Relaxed structures from a DFT study of Tl on In's site at the intrinsic stacking fault on (111) in InAs (F-43m)

They can include metastable forms, forms that only their symmetry keeps from distorting, and reference structures, such as a clean host or a free molecule. Many lattices were held, and may come from another functional. Learned potentials proposed many of the starting structures, and made any amorphous part.

A periodic cell with the fault and a point defect at one site (96 As, 95 In and 1 Tl atoms), relaxed in r2SCAN:
192
Lattice="13.0058 -7.5089 0 0 15.0178 0 0 0 28.3332" pbc="T T T"
As 6.501 -3.754 2.645
As 10.838 -3.755 2.646
As -0.001 0 2.646
As 4.334 0 2.645
As 8.669 0.001 2.644
As 2.167 3.755 2.645
As 6.501 3.754 2.646
As 10.838 3.755 2.644
As -0.001 7.509 2.645
As 4.334 7.509 2.644
As 8.67 7.51 2.644
As 2.167 11.264 2.646
In 8.669 -5.005 3.528
In 2.167 -1.25 3.53
In 6.502 -1.251 3.529
In 10.836 -1.251 3.528
In 0 2.503 3.53
In 4.334 2.503 3.529
In 8.671 2.504 3.527
In 2.167 6.258 3.529
In 6.503 6.258 3.527
In 10.837 6.258 3.529
In -0.001 10.012 3.527
In 4.334 10.011 3.528
As 8.67 -5.004 6.182
As 6.503 -1.251 6.183
As 10.837 -1.25 6.182
As 2.169 -1.25 6.185
As 0.002 2.503 6.185
As 4.335 2.503 6.184
As 8.673 2.505 6.182
As 2.168 6.258 6.183
As 6.505 6.259 6.182
As 10.839 6.258 6.183
As 0.001 10.011 6.182
As 4.336 10.011 6.182
In 10.838 -6.255 7.064
In 4.336 -2.504 7.064
In 8.671 -2.502 7.067
In 2.169 1.252 7.073
In 6.506 1.253 7.064
In 10.839 1.252 7.066
In -0.001 5.008 7.065
In 4.338 5.007 7.064
In 8.672 5.007 7.067
In 2.169 8.76 7.067
In 6.504 8.761 7.066
In 0.002 12.514 7.064
As 10.837 -6.255 9.718
As 8.672 -2.503 9.721
As 2.17 1.252 9.727
As 6.509 1.254 9.717
As 10.841 1.252 9.72
As -0.001 5.008 9.718
As 4.341 5.008 9.717
As 8.673 5.007 9.721
As 2.17 8.76 9.721
As 6.505 8.761 9.72
As 0.002 12.512 9.718
As 4.337 12.512 9.718
In 6.506 -3.754 10.61
In 10.84 -3.754 10.611
In 4.343 -0.002 10.602
In 8.674 0.001 10.609
In 2.171 3.761 10.601
In 6.506 3.755 10.611
In 10.84 3.755 10.609
In 0.002 7.51 10.61
In 4.338 7.51 10.609
In 8.672 7.51 10.609
In 13.004 7.507 10.601
In 2.17 11.263 10.611
As 6.51 -3.758 13.272
As 10.842 -3.756 13.273
As 4.367 -0.017 13.261
As 8.679 -0.003 13.271
As 10.835 3.75 13.271
As 2.17 3.791 13.26
As 6.504 3.753 13.273
As 0.002 7.515 13.272
As 4.338 7.515 13.271
As 8.666 7.506 13.271
As 12.975 7.49 13.26
As 2.169 11.265 13.273
In 8.674 -2.505 14.161
In 13.003 -2.496 14.163
In 6.514 1.25 14.162
Tl 2.167 1.251 14.174
In 10.84 1.251 14.162
In 4.341 5.014 14.162
In 8.671 5.004 14.161
In 13.001 4.997 14.162
In 2.17 8.762 14.161
In 6.504 8.759 14.162
In 10.829 8.759 14.162
In 4.341 12.507 14.162
As 10.839 -6.257 16.824
As 4.337 -2.504 16.824
As 8.672 -2.503 16.824
As 6.506 1.252 16.824
As 10.84 1.251 16.824
As 0.001 5.006 16.825
As 4.338 5.006 16.824
As 8.673 5.006 16.823
As 2.169 8.76 16.823
As 6.504 8.76 16.824
As 0.001 12.513 16.824
As 2.169 1.251 16.875
In 6.505 -3.755 17.708
In 10.839 -3.754 17.708
In 4.346 -0.005 17.718
In 8.673 0 17.707
In 2.17 3.765 17.718
In 6.506 3.755 17.708
In 10.84 3.754 17.707
In 0.002 7.509 17.708
In 4.337 7.51 17.707
In 8.672 7.509 17.707
In 12.999 7.503 17.717
In 2.17 11.263 17.708
As 6.502 -3.755 20.362
As 10.837 -3.755 20.362
As 4.338 -0.002 20.371
As 8.67 -0.001 20.362
As 2.167 3.758 20.371
As 6.502 3.754 20.362
As 10.836 3.754 20.362
As -0.001 7.509 20.362
As 4.334 7.509 20.362
As 8.669 7.508 20.362
As 13.001 7.506 20.37
As 2.166 11.263 20.362
In 8.67 -5.007 21.246
In 13.004 -5.006 21.247
In 10.838 -1.252 21.246
In 4.335 2.503 21.248
In 8.67 2.502 21.246
In 13.004 2.503 21.245
In 6.501 6.257 21.246
In 4.334 10.012 21.246
In 2.167 13.765 21.247
In 6.506 -1.254 21.25
In 2.167 6.261 21.25
In 10.834 6.255 21.25
As 13.003 -5.007 23.902
As 6.502 -1.253 23.905
As 10.836 -1.252 23.901
As 4.333 2.503 23.903
As 8.668 2.502 23.901
As 13.003 2.502 23.901
As 2.165 6.259 23.905
As 6.5 6.257 23.901
As 10.834 6.256 23.905
As 4.333 10.012 23.901
As 8.668 10.011 23.901
As 2.165 13.766 23.902
In 8.67 -2.504 24.787
In 13.004 -2.504 24.785
In 2.166 1.251 24.785
In 6.501 1.251 24.785
In 10.836 1.251 24.784
In 4.333 5.006 24.785
In 8.667 5.005 24.787
In 13.003 5.005 24.785
In 2.166 8.762 24.786
In 6.501 8.76 24.785
In 10.835 8.76 24.786
In 4.333 12.515 24.785
As 10.836 -6.258 27.44
As 8.669 -2.504 27.441
As 13.004 -2.503 27.44
As 2.165 1.251 27.44
As 6.5 1.252 27.44
As 10.836 1.251 27.439
As 4.333 5.006 27.44
As 8.667 5.005 27.441
As 13.004 5.006 27.44
As 2.165 8.761 27.441
As 6.5 8.76 27.439
As 4.333 12.515 27.44
In 13.004 -7.509 28.324
In 6.501 -3.754 28.324
In 10.837 -3.755 28.325
In 4.333 0 28.324
In 8.668 0 28.323
In 13.004 0 28.323
In 2.166 3.754 28.324
In 6.5 3.754 28.325
In 10.836 3.754 28.323
In 4.333 7.509 28.323
In 8.668 7.509 28.323
In 2.166 11.264 28.324

A periodic cell with the fault and a point defect at one site (96 As, 95 In and 1 Tl atoms), relaxed in r2SCAN:
192
Lattice="13.0058 -7.5089 0 0 15.0178 0 0 0 28.3332" pbc="T T T"
As 6.5 -3.752 2.643
As 10.838 -3.754 2.644
As 0 0 2.646
As 4.335 0.001 2.644
As 8.671 0 2.646
As 2.168 3.754 2.644
As 6.506 3.756 2.643
As 10.839 3.755 2.644
As 0 7.506 2.643
As 4.336 7.509 2.646
As 8.671 7.51 2.644
As 2.168 11.264 2.644
In 8.668 -5.004 3.523
In 2.168 -1.251 3.529
In 10.838 -1.252 3.529
In 6.503 -1.25 3.529
In 0.001 2.504 3.529
In 4.339 2.505 3.523
In 8.672 2.504 3.529
In 2.169 6.257 3.529
In 6.504 6.259 3.529
In 10.839 6.258 3.529
In 0.001 10.009 3.523
In 4.335 10.012 3.529
As 8.665 -5.003 6.177
As 2.168 -1.252 6.183
As 6.502 -1.25 6.184
As 10.839 -1.253 6.184
As 0.001 2.503 6.184
As 4.341 2.506 6.177
As 8.673 2.504 6.184
As 2.168 6.255 6.184
As 6.505 6.258 6.184
As 10.839 6.257 6.184
As 0 10.005 6.177
As 4.334 10.013 6.184
In 10.833 -6.254 7.058
In 4.335 -2.502 7.069
In 8.67 -2.502 7.067
In 10.839 1.25 7.067
In 2.174 1.255 7.058
In 6.505 1.253 7.067
In 0.001 5.005 7.069
In 4.338 5.007 7.067
In 8.672 5.007 7.069
In 2.168 8.759 7.067
In 6.502 8.761 7.067
In 0.001 12.509 7.058
As 10.805 -6.238 9.708
As 4.335 -2.503 9.723
As 8.665 -2.5 9.721
As 10.838 1.244 9.721
As 2.201 1.27 9.709
As 6.509 1.254 9.721
As 0.001 5.005 9.724
As 4.342 5.009 9.721
As 8.672 5.006 9.724
As 2.168 8.753 9.721
As 6.497 8.763 9.721
As 0.001 12.475 9.708
In 6.502 -3.754 10.613
In 10.833 -3.745 10.612
Tl 0 -0.001 10.615
In 4.346 0 10.612
In 8.671 0 10.612
In 10.834 3.745 10.612
In 2.174 3.763 10.613
In 6.506 3.755 10.613
In 0.001 7.506 10.613
In 4.336 7.509 10.612
In 8.661 7.509 10.612
In 2.174 11.253 10.612
As 6.504 -3.756 13.275
As 10.839 -3.755 13.274
As 0.001 -0.001 13.318
As 4.336 -0.002 13.274
As 8.671 -0.001 13.274
As 2.168 3.754 13.275
As 6.503 3.753 13.275
As 10.837 3.753 13.274
As 0 7.509 13.275
As 4.336 7.508 13.274
As 8.67 7.507 13.274
As 2.169 11.262 13.274
In 10.831 -6.255 14.171
In 4.336 -2.505 14.163
In 8.671 -2.503 14.163
In 6.503 1.25 14.163
In 2.175 1.254 14.171
In 10.837 1.25 14.163
In 0 5.005 14.164
In 4.335 5.005 14.163
In 8.67 5.005 14.163
In 2.168 8.759 14.163
In 6.502 8.758 14.162
In 0 12.505 14.171
As 10.836 -6.256 16.832
As 4.336 -2.503 16.826
As 8.671 -2.503 16.825
As 2.171 1.253 16.832
As 6.504 1.251 16.825
As 10.839 1.251 16.825
As 0 5.005 16.826
As 4.336 5.006 16.825
As 8.671 5.006 16.826
As 2.168 8.76 16.825
As 6.503 8.76 16.825
As 0.001 12.511 16.832
In 6.504 -3.755 17.708
In 10.838 -3.753 17.711
In 0.001 0 17.706
In 4.338 -0.001 17.711
In 8.671 0 17.707
In 2.169 3.756 17.711
In 6.504 3.754 17.708
In 10.837 3.752 17.711
In 0.001 7.508 17.708
In 4.336 7.509 17.708
In 8.669 7.508 17.711
In 2.17 11.261 17.711
As 6.503 -3.755 20.362
As 10.838 -3.754 20.364
As 0 0 20.362
As 4.336 -0.001 20.364
As 8.671 0 20.362
As 2.168 3.755 20.365
As 6.503 3.754 20.362
As 10.837 3.754 20.364
As 0 7.509 20.362
As 4.335 7.509 20.362
As 8.669 7.508 20.364
As 2.168 11.263 20.364
In 8.671 -5.006 21.246
In 2.168 -1.251 21.246
In 6.504 -1.252 21.246
In 10.838 -1.251 21.247
In 0 2.503 21.246
In 4.335 2.503 21.246
In 8.67 2.502 21.246
In 2.168 6.258 21.247
In 6.502 6.257 21.247
In 10.838 6.257 21.246
In 0 10.012 21.246
In 4.336 10.011 21.247
As 8.67 -5.006 23.902
As 2.167 -1.251 23.901
As 6.503 -1.252 23.901
As 10.838 -1.251 23.901
As 0 2.503 23.901
As 4.335 2.503 23.902
As 8.67 2.503 23.901
As 2.167 6.258 23.901
As 6.502 6.257 23.901
As 10.838 6.258 23.901
As 0 10.012 23.902
As 4.336 10.012 23.902
In 10.838 -6.257 24.785
In 4.335 -2.502 24.784
In 8.671 -2.503 24.785
In 2.168 1.252 24.785
In 6.503 1.251 24.785
In 10.838 1.252 24.785
In 0 5.006 24.784
In 4.335 5.006 24.785
In 8.671 5.006 24.784
In 2.168 8.761 24.785
In 6.503 8.76 24.785
In 0 12.515 24.785
As 10.839 -6.257 27.44
As 4.335 -2.502 27.438
As 8.671 -2.503 27.44
As 2.168 1.252 27.44
As 6.503 1.252 27.44
As 10.838 1.252 27.44
As 0 5.006 27.438
As 4.336 5.006 27.44
As 8.671 5.007 27.438
As 2.168 8.761 27.44
As 6.503 8.761 27.44
As 0 12.515 27.44
In 6.502 -3.753 28.322
In 10.839 -3.754 28.323
In 0.001 0.001 28.324
In 4.336 0 28.323
In 8.671 0.001 28.324
In 2.168 3.755 28.323
In 6.504 3.756 28.322
In 10.839 3.755 28.323
In 0 7.508 28.322
In 4.336 7.509 28.324
In 8.671 7.509 28.323
In 2.168 11.264 28.323

A periodic cell with the fault and a point defect at one site (96 As, 95 In and 1 Tl atoms), relaxed in r2SCAN:
192
Lattice="13.0058 -7.5089 0 0 15.0178 0 0 0 28.3332" pbc="T T T"
As 6.505 -3.755 2.648
As 10.84 -3.755 2.646
As 0.001 -0.001 2.647
As 4.337 0 2.646
As 8.672 0 2.644
As 2.169 3.754 2.647
As 6.504 3.754 2.647
As 10.84 3.754 2.646
As 0.001 7.509 2.648
As 4.337 7.508 2.644
As 8.672 7.509 2.646
As 2.169 11.263 2.646
In 8.673 -5.007 3.531
In 2.169 -1.252 3.53
In 6.505 -1.251 3.529
In 10.839 -1.252 3.529
In 0.002 2.503 3.53
In 4.336 2.502 3.531
In 8.672 2.502 3.529
In 2.17 6.257 3.529
In 6.504 6.258 3.529
In 10.84 6.257 3.53
In 0.002 10.012 3.531
In 4.337 10.011 3.529
As 8.673 -5.007 6.185
As 2.169 -1.252 6.185
As 6.504 -1.252 6.184
As 10.839 -1.252 6.184
As 0.001 2.502 6.185
As 4.336 2.502 6.186
As 8.672 2.502 6.183
As 2.169 6.257 6.184
As 6.504 6.257 6.183
As 10.84 6.257 6.185
As 0.001 10.012 6.186
As 4.336 10.011 6.183
In 10.84 -6.258 7.07
In 4.337 -2.503 7.066
In 8.672 -2.503 7.067
In 2.169 1.251 7.07
In 6.505 1.251 7.067
In 10.84 1.251 7.067
In 0.002 5.006 7.066
In 4.337 5.006 7.067
In 8.672 5.006 7.066
In 2.169 8.76 7.067
In 6.504 8.76 7.067
In 0.002 12.515 7.07
As 10.839 -6.258 9.724
As 4.336 -2.504 9.72
As 8.67 -2.503 9.72
As 2.168 1.251 9.724
As 6.504 1.252 9.72
As 10.839 1.25 9.72
As 0 5.006 9.72
As 4.337 5.006 9.72
As 8.67 5.005 9.719
As 2.168 8.759 9.72
As 6.503 8.761 9.72
As 0.001 12.515 9.724
In 6.504 -3.755 10.611
In 10.839 -3.753 10.607
In 0.001 -0.001 10.616
In 4.338 -0.001 10.607
In 8.672 0 10.609
In 2.169 3.756 10.607
In 6.504 3.754 10.61
In 10.837 3.753 10.607
In 0.001 7.508 10.611
In 4.336 7.509 10.609
In 8.67 7.508 10.607
In 2.17 11.262 10.607
As 6.503 -3.755 13.273
As 10.838 -3.751 13.268
As 0 0 13.279
As 4.338 -0.002 13.268
As 8.67 0 13.271
As 2.167 3.758 13.268
As 6.502 3.754 13.272
As 10.835 3.752 13.268
As -0.001 7.509 13.273
As 4.335 7.508 13.271
As 8.667 7.507 13.268
As 2.17 11.261 13.268
In 10.832 -6.255 14.151
In 4.335 -2.504 14.16
In 8.67 -2.503 14.16
In 2.173 1.254 14.152
In 6.503 1.251 14.16
In 10.837 1.25 14.16
In -0.001 5.005 14.16
In 4.334 5.006 14.16
In 8.67 5.005 14.16
In 2.167 8.759 14.16
In 6.501 8.759 14.16
In -0.001 12.508 14.152
As 10.806 -6.238 16.811
As 4.334 -2.502 16.823
As 8.665 -2.499 16.822
As 10.837 1.246 16.822
As 2.197 1.269 16.811
As 6.508 1.254 16.822
As 0 5.005 16.823
As 4.34 5.01 16.822
As 8.672 5.007 16.822
As 2.168 8.754 16.822
As 6.497 8.763 16.822
As 0 12.478 16.811
In 6.501 -3.753 17.706
In 10.834 -3.745 17.707
Tl -0.001 0 17.718
In 4.345 0 17.707
In 8.671 0.001 17.708
In 10.833 3.747 17.707
In 2.172 3.763 17.707
In 6.505 3.756 17.706
In 0 7.507 17.706
In 4.335 7.51 17.708
In 8.66 7.509 17.707
In 2.173 11.256 17.707
As 6.502 -3.754 20.361
As 10.837 -3.753 20.362
As -0.001 0 20.412
As 4.335 0 20.362
As 8.67 0 20.362
As 2.167 3.756 20.362
As 6.502 3.755 20.361
As 10.837 3.754 20.362
As -0.001 7.509 20.361
As 4.334 7.509 20.362
As 8.668 7.509 20.362
As 2.168 11.263 20.362
In 8.67 -5.005 21.245
In 6.503 -1.251 21.246
In 10.837 -1.25 21.246
In 4.335 2.503 21.245
In 8.67 2.503 21.246
In 2.167 6.258 21.246
In 6.501 6.258 21.246
In 0 10.012 21.245
In 4.335 10.012 21.246
In 2.176 -1.256 21.256
In 0 2.514 21.256
In 10.829 6.253 21.256
As 8.67 -5.006 23.901
As 2.171 -1.254 23.91
As 6.503 -1.252 23.902
As 10.839 -1.251 23.902
As 0 2.507 23.911
As 4.335 2.503 23.901
As 8.669 2.503 23.902
As 2.167 6.258 23.902
As 6.502 6.257 23.902
As 10.835 6.256 23.91
As 0 10.012 23.9
As 4.336 10.012 23.902
In 10.837 -6.257 24.787
In 4.339 -2.505 24.791
In 8.672 -2.503 24.785
In 2.169 1.252 24.787
In 6.502 1.251 24.785
In 10.838 1.253 24.785
In 0 5.01 24.791
In 4.334 5.006 24.785
In 8.667 5.004 24.79
In 2.168 8.761 24.785
In 6.504 8.76 24.785
In 0 12.514 24.787
As 10.839 -6.258 27.442
As 4.338 -2.504 27.444
As 8.672 -2.504 27.44
As 2.169 1.251 27.442
As 6.503 1.251 27.44
As 10.839 1.252 27.44
As 0.001 5.007 27.445
As 4.336 5.005 27.44
As 8.67 5.005 27.444
As 2.168 8.76 27.44
As 6.504 8.76 27.44
As 0.001 12.514 27.442
In 6.506 -3.755 28.326
In 10.839 -3.754 28.325
In 0.001 0 28.325
In 4.337 0 28.325
In 8.672 0 28.323
In 2.169 3.755 28.325
In 6.503 3.753 28.326
In 10.839 3.754 28.325
In 0.001 7.511 28.326
In 4.337 7.509 28.323
In 8.672 7.509 28.325
In 2.169 11.263 28.325

A periodic cell with the fault and a point defect at one site (96 As, 95 In and 1 Tl atoms), relaxed in r2SCAN:
192
Lattice="13.0058 -7.5089 0 0 15.0178 0 0 0 28.3332" pbc="T T T"
In 4.343 -0.005 0
In 2.168 3.761 0
In 12.999 7.504 0.001
As 6.504 -3.756 2.647
As 10.839 -3.756 2.645
As 8.671 -0.002 2.646
As 6.503 3.753 2.646
As 10.838 3.753 2.646
As 0.001 7.508 2.647
As 4.336 7.509 2.646
As 8.67 7.507 2.646
As 2.168 11.262 2.645
As 4.339 -0.003 2.654
As 2.168 3.757 2.654
As 13.003 7.506 2.654
In 8.672 -5.007 3.53
In 2.168 -1.253 3.532
In 6.507 -1.254 3.535
In 10.839 -1.253 3.53
In 0 2.503 3.532
In 4.336 2.502 3.532
In 8.671 2.501 3.53
In 2.168 6.26 3.535
In 6.503 6.257 3.53
In 10.836 6.255 3.534
In 0 10.012 3.53
In 4.336 10.012 3.53
As 8.672 -5.006 6.185
As 2.168 -1.252 6.187
As 6.505 -1.253 6.189
As 10.839 -1.252 6.185
As 0.001 2.503 6.187
As 4.337 2.503 6.187
As 8.671 2.502 6.185
As 2.168 6.259 6.189
As 6.503 6.257 6.185
As 10.838 6.256 6.188
As 0.001 10.012 6.185
As 4.336 10.012 6.185
In 10.839 -6.258 7.07
In 4.336 -2.503 7.07
In 8.673 -2.504 7.07
In 2.169 1.251 7.069
In 6.504 1.251 7.07
In 10.839 1.251 7.068
In 0.001 5.006 7.07
In 4.336 5.006 7.07
In 8.671 5.005 7.07
In 2.169 8.762 7.071
In 6.504 8.76 7.068
In 0.001 12.514 7.07
As 10.839 -6.257 9.723
As 4.336 -2.503 9.724
As 8.672 -2.503 9.724
As 2.168 1.252 9.723
As 6.504 1.252 9.724
As 10.839 1.252 9.722
As 0.001 5.006 9.724
As 4.336 5.006 9.723
As 8.671 5.006 9.724
As 2.168 8.761 9.724
As 6.504 8.761 9.722
As 0.001 12.515 9.723
In 6.504 -3.754 10.611
In 10.839 -3.754 10.613
In 0.001 0 10.612
In 4.336 0.001 10.612
In 8.672 0.001 10.611
In 2.169 3.755 10.611
In 6.504 3.755 10.613
In 10.839 3.755 10.611
In 0.001 7.509 10.611
In 4.337 7.509 10.611
In 8.671 7.51 10.611
In 2.169 11.264 10.613
As 6.503 -3.754 13.273
As 10.838 -3.754 13.274
As 0 0.001 13.274
As 4.335 0.001 13.273
As 8.671 0.001 13.272
As 2.168 3.755 13.273
As 6.503 3.755 13.274
As 10.839 3.755 13.272
As 0 7.51 13.273
As 4.336 7.509 13.272
As 8.67 7.51 13.272
As 2.168 11.264 13.274
In 10.837 -6.257 14.161
In 4.335 -2.502 14.161
In 8.67 -2.502 14.159
In 2.168 1.252 14.162
In 6.503 1.252 14.161
In 10.838 1.252 14.162
In 0 5.006 14.161
In 4.335 5.007 14.161
In 8.672 5.007 14.159
In 2.168 8.76 14.159
In 6.503 8.761 14.162
In -0.001 12.515 14.161
As 10.839 -6.256 16.822
As 4.336 -2.502 16.822
As 8.668 -2.5 16.821
As 2.168 1.253 16.824
As 6.503 1.253 16.823
As 10.839 1.253 16.824
As 0 5.007 16.823
As 4.336 5.007 16.822
As 8.674 5.009 16.821
As 2.168 8.758 16.821
As 6.503 8.761 16.824
As 0.001 12.516 16.822
In 6.503 -3.753 17.706
In 10.836 -3.752 17.7
In 0.001 0.001 17.706
In 4.336 0.001 17.706
In 8.671 0.002 17.706
In 2.168 3.756 17.706
In 6.506 3.757 17.701
In 10.84 3.756 17.706
In 0.001 7.509 17.706
In 4.337 7.509 17.706
In 8.672 7.511 17.706
In 2.169 11.261 17.7
As 6.501 -3.754 20.36
As 10.832 -3.751 20.353
As 0 0 20.36
As 4.335 0 20.36
As 8.669 0.001 20.36
As 2.168 3.754 20.36
As 6.508 3.758 20.354
As 10.84 3.755 20.36
As 0 7.508 20.361
As 4.336 7.507 20.36
As 8.672 7.51 20.36
As 2.168 11.257 20.353
In 8.669 -5.005 21.243
In 13 -5.002 21.234
In 6.502 -1.251 21.244
In 10.837 -1.25 21.243
In 4.341 2.506 21.235
In 8.672 2.504 21.244
In 2.168 6.257 21.245
In 6.505 6.259 21.244
In 10.839 6.258 21.245
In 0.001 10.011 21.243
In 4.335 10.01 21.243
In 2.168 13.76 21.235
As 8.664 -5.003 23.898
As 12.972 -4.987 23.886
As 6.502 -1.251 23.9
As 10.833 -1.249 23.898
As 4.368 2.521 23.886
As 8.676 2.505 23.899
As 2.168 6.256 23.9
As 6.508 6.26 23.899
As 10.839 6.257 23.9
As 0 10.005 23.899
As 4.336 10.005 23.898
As 2.168 13.727 23.886
In 8.669 -2.502 24.785
In 13.002 -2.494 24.786
Tl 2.168 1.251 24.787
In 6.513 1.251 24.785
In 10.838 1.251 24.785
In 4.34 5.014 24.785
In 8.673 5.007 24.785
In 13.001 4.997 24.785
In 2.168 8.758 24.785
In 6.503 8.76 24.785
In 10.828 8.76 24.785
In 4.341 12.506 24.785
As 4.336 -2.505 27.44
As 8.67 -2.504 27.44
As 6.504 1.25 27.44
As 10.839 1.25 27.44
As 0 5.006 27.44
As 4.336 5.006 27.44
As 8.67 5.005 27.44
As 2.168 8.759 27.44
As 6.503 8.76 27.44
As 10.838 8.759 27.44
As -0.001 12.513 27.44
As 2.168 1.25 27.483
In 6.504 -3.756 28.325
In 10.838 -3.755 28.323
In 8.672 -0.001 28.324
In 6.503 3.753 28.324
In 10.838 3.753 28.324
In 0 7.509 28.325
In 4.336 7.509 28.324
In 8.67 7.508 28.324
In 2.168 11.262 28.324

A periodic cell with the fault and a point defect at one site (96 As, 95 In and 1 Tl atoms), relaxed in r2SCAN:
192
Lattice="13.0058 -7.5089 0 0 15.0178 0 0 0 28.3332" pbc="T T T"
As 6.504 -3.754 2.647
As 10.839 -3.753 2.646
As 4.337 0 2.646
As 8.671 0.001 2.647
As 2.169 3.756 2.646
As 6.504 3.755 2.647
As 10.838 3.755 2.646
As 0.001 7.51 2.647
As 4.336 7.509 2.647
As 8.671 7.509 2.646
As 2.169 11.263 2.646
As 0.001 0.001 2.688
In 8.672 -5.005 3.53
In 2.175 -1.254 3.539
In 6.505 -1.251 3.531
In 10.839 -1.25 3.531
In 0.001 2.511 3.54
In 4.336 2.503 3.53
In 8.671 2.504 3.531
In 2.169 6.258 3.531
In 6.504 6.258 3.531
In 10.833 6.255 3.539
In 0.001 10.013 3.53
In 4.337 10.012 3.531
As 8.671 -5.005 6.186
As 2.171 -1.252 6.194
As 6.504 -1.251 6.186
As 10.839 -1.25 6.186
As 0.001 2.507 6.194
As 4.336 2.504 6.186
As 8.67 2.504 6.187
As 2.168 6.259 6.187
As 6.503 6.258 6.186
As 10.836 6.257 6.194
As 0 10.013 6.186
As 4.337 10.013 6.186
In 10.838 -6.256 7.071
In 4.339 -2.503 7.074
In 8.672 -2.502 7.069
In 2.169 1.253 7.072
In 6.503 1.252 7.069
In 10.838 1.254 7.069
In 0.001 5.01 7.074
In 4.335 5.007 7.069
In 8.669 5.006 7.074
In 2.169 8.763 7.069
In 6.504 8.761 7.069
In 0.001 12.515 7.071
As 10.838 -6.257 9.725
As 4.336 -2.503 9.727
As 8.671 -2.502 9.723
As 2.168 1.252 9.725
As 6.502 1.252 9.723
As 10.838 1.253 9.724
As 0 5.008 9.727
As 4.334 5.007 9.723
As 8.669 5.006 9.727
As 2.167 8.762 9.723
As 6.503 8.761 9.723
As 0 12.515 9.725
In 6.505 -3.754 10.614
In 10.838 -3.753 10.613
In 0 0.001 10.613
In 4.336 0.001 10.613
In 8.67 0.001 10.612
In 2.168 3.756 10.613
In 6.501 3.755 10.614
In 10.838 3.755 10.613
In 0 7.512 10.614
In 4.335 7.51 10.612
In 8.67 7.51 10.613
In 2.168 11.264 10.613
As 13.004 -7.509 13.275
As 6.502 -3.754 13.275
As 10.837 -3.754 13.274
As 4.334 0.001 13.274
As 8.669 0.001 13.273
As 13.004 0.001 13.276
As 2.166 3.755 13.274
As 6.501 3.755 13.275
As 10.837 3.755 13.275
As 4.334 7.509 13.273
As 8.669 7.51 13.274
As 2.166 11.264 13.274
In 10.836 -6.257 14.162
In 4.333 -2.503 14.161
In 8.669 -2.502 14.162
In 13.004 -2.503 14.161
In 2.166 1.252 14.162
In 6.501 1.251 14.162
In 10.836 1.252 14.162
In 4.333 5.007 14.162
In 8.669 5.006 14.161
In 13.004 5.006 14.162
In 2.166 8.761 14.162
In 6.501 8.76 14.162
As 10.837 -6.257 16.823
As 4.334 -2.502 16.822
As 8.67 -2.502 16.824
As 2.167 1.252 16.824
As 6.502 1.252 16.824
As 10.837 1.252 16.824
As -0.001 5.006 16.823
As 4.334 5.007 16.824
As 8.67 5.007 16.822
As 2.167 8.761 16.824
As 6.502 8.761 16.824
As -0.001 12.515 16.824
In 6.502 -3.753 17.704
In 10.838 -3.754 17.706
In -0.001 0.001 17.706
In 4.335 0 17.706
In 8.67 0.001 17.707
In 2.167 3.755 17.706
In 6.503 3.755 17.705
In 10.837 3.755 17.706
In -0.001 7.509 17.705
In 4.335 7.509 17.707
In 8.67 7.509 17.706
In 2.167 11.264 17.706
As 6.5 -3.753 20.358
As 10.837 -3.755 20.36
As -0.001 0 20.361
As 4.334 0 20.36
As 8.67 0 20.361
As 2.167 3.754 20.36
As 6.505 3.756 20.358
As 10.838 3.755 20.36
As -0.001 7.506 20.359
As 4.335 7.509 20.361
As 8.67 7.509 20.36
As 2.167 11.263 20.36
In 8.668 -5.004 21.239
In 2.168 -1.251 21.244
In 6.502 -1.251 21.244
In 10.837 -1.252 21.244
In 0 2.504 21.244
In 4.337 2.505 21.239
In 8.671 2.504 21.244
In 2.168 6.257 21.244
In 6.503 6.258 21.244
In 10.838 6.258 21.244
In 0 10.009 21.24
In 4.334 10.012 21.244
As 8.665 -5.003 23.893
As 2.168 -1.251 23.899
As 6.502 -1.25 23.899
As 10.838 -1.253 23.899
As 0 2.503 23.899
As 4.341 2.506 23.893
As 8.672 2.504 23.899
As 2.168 6.256 23.9
As 6.504 6.258 23.899
As 10.839 6.258 23.899
As 0 10.006 23.893
As 4.334 10.013 23.899
In 10.833 -6.254 24.774
In 4.335 -2.502 24.784
In 8.67 -2.502 24.783
In 2.173 1.255 24.774
In 6.505 1.252 24.783
In 10.838 1.25 24.783
In 0 5.005 24.785
In 4.337 5.007 24.783
In 8.672 5.007 24.784
In 2.168 8.759 24.783
In 6.502 8.761 24.783
In 0 12.509 24.774
As 10.805 -6.238 27.426
As 4.335 -2.502 27.44
As 8.666 -2.499 27.438
As 10.838 1.245 27.438
As 2.203 1.272 27.425
As 6.51 1.255 27.438
As 0.001 5.006 27.44
As 4.342 5.01 27.438
As 8.672 5.006 27.44
As 2.169 8.754 27.438
As 6.497 8.764 27.438
As 0.001 12.475 27.425
In 6.503 -3.753 28.325
In 10.835 -3.745 28.324
Tl 0.002 0 28.323
In 4.347 0 28.324
In 8.672 0 28.325
In 10.833 3.746 28.325
In 2.174 3.765 28.325
In 6.505 3.756 28.325
In 0.001 7.508 28.325
In 4.336 7.509 28.325
In 8.661 7.509 28.324
In 2.174 11.255 28.325
